Relaxed structures: Pd(001) on ZrO2(−111) (baddeleyite structure)

The metal film is strained to fit the substrate, and the learned potential PET-MAD placed it. DFT then relaxed the substrate's upper half and the film's two nearest planes, with the rest of the film rigid.

The substrate's slab alone (48 O and 24 Zr atoms), relaxed in r2SCAN+rVV10:
72
Lattice="-3.4999 6.5657 0 -10.0093 -6.5657 0 0 0 27.404" pbc="T T F"
O -8.281 -4.994 5.5
O -5.027 1.572 5.5
O -8.807 2.448 5.938
O -2.052 2.448 5.938
O -6.785 -0.765 6.017
O -3.531 5.801 6.017
Zr -10.053 -5.068 6.373
O -9.896 -2.932 6.358
Zr -6.798 1.498 6.373
O -6.641 3.634 6.358
Zr -11.909 -2.158 6.643
Zr -5.154 -2.159 6.643
O -10.539 -0.566 6.698
O -3.784 -0.566 6.698
Zr -8.573 -1.451 6.913
Zr -10.41 1.501 6.938
Zr -3.656 1.501 6.938
Zr -5.319 5.115 6.913
O -7.114 -2.895 7.44
O -3.859 3.671 7.44
O -8.409 0.525 7.634
O -1.655 0.525 7.634
O -8.879 -5.116 7.989
O -5.624 1.45 7.989
O -11.662 -2.476 8.623
O -4.908 -2.476 8.623
O -8.859 -1.76 9.001
O -5.605 4.805 9.001
O -10.139 1.708 9.226
O -3.384 1.708 9.226
Zr -6.884 -2.649 9.546
Zr -3.63 3.917 9.546
O -6.667 -0.604 9.634
O -3.412 5.962 9.634
Zr -8.634 0.29 9.808
Zr -1.88 0.29 9.808
Zr -8.62 -5.611 9.969
Zr -5.365 0.954 9.969
O -10.59 -4.694 10.137
O -7.335 1.872 10.137
Zr -10.387 -2.643 10.245
Zr -7.132 3.922 10.245
O -10.591 -0.462 10.552
O -3.837 -0.462 10.552
O -8.396 -3.553 10.78
O -5.141 3.013 10.78
O -5.597 -2.826 11.163
O -2.342 3.739 11.163
O -8.368 -0.193 11.793
O -1.614 -0.193 11.793
O -12.335 0.722 12.14
O -5.58 0.722 12.14
O -10.141 -2.414 12.352
O -6.887 4.152 12.352
Zr -8.675 -3.862 12.861
Zr -10.333 -0.248 12.851
Zr -3.579 -0.248 12.851
Zr -5.42 2.703 12.861
Zr -5.343 -3.151 13.143
O -10.211 1.82 13.087
O -3.456 1.82 13.087
Zr -2.088 3.414 13.143
O -7.355 -2.38 13.422
Zr -7.192 -0.242 13.407
Zr -0.437 -0.242 13.407
O -4.1 4.186 13.422
O -10.461 -4.553 13.759
O -7.206 2.013 13.759
O -11.944 -1.191 13.851
O -5.189 -1.191 13.851
O -8.964 -0.316 14.285
O -2.21 -0.316 14.285

The strained film alone (48 Pd atoms), relaxed in r2SCAN+rVV10:
48
Lattice="-3.4999 6.5657 0 -10.0093 -6.5657 0 0 0 27.404" pbc="T T F"
Pd -9.561 -4.601 16.442
Pd -6.224 -2.413 16.442
Pd -8.767 -1.865 16.442
Pd -11.311 -1.318 16.442
Pd -2.888 -0.224 16.442
Pd -5.431 0.323 16.442
Pd -7.974 0.87 16.442
Pd -10.517 1.417 16.442
Pd -2.095 2.512 16.442
Pd -4.638 3.059 16.442
Pd -7.181 3.606 16.442
Pd -3.845 5.794 16.442
Pd -7.891 -3.506 18.4
Pd -10.434 -2.959 18.4
Pd -4.555 -1.318 18.4
Pd -7.098 -0.771 18.4
Pd -9.641 -0.224 18.4
Pd -12.184 0.324 18.4
Pd -1.218 0.871 18.4
Pd -3.761 1.418 18.4
Pd -6.304 1.965 18.4
Pd -8.848 2.512 18.4
Pd -2.968 4.154 18.4
Pd -5.511 4.701 18.4
Pd -9.557 -4.599 20.366
Pd -6.221 -2.41 20.366
Pd -8.764 -1.863 20.366
Pd -11.307 -1.316 20.366
Pd -2.884 -0.222 20.366
Pd -5.427 0.325 20.366
Pd -7.971 0.872 20.366
Pd -10.514 1.42 20.366
Pd -2.091 2.514 20.366
Pd -4.634 3.061 20.366
Pd -7.177 3.608 20.366
Pd -3.841 5.797 20.366
Pd -7.889 -3.505 22.312
Pd -10.432 -2.958 22.312
Pd -4.552 -1.316 22.312
Pd -7.096 -0.769 22.312
Pd -9.639 -0.222 22.312
Pd -12.182 0.325 22.312
Pd -1.216 0.872 22.312
Pd -3.759 1.419 22.312
Pd -6.302 1.967 22.312
Pd -8.845 2.514 22.312
Pd -2.966 4.155 22.312
Pd -5.509 4.702 22.312
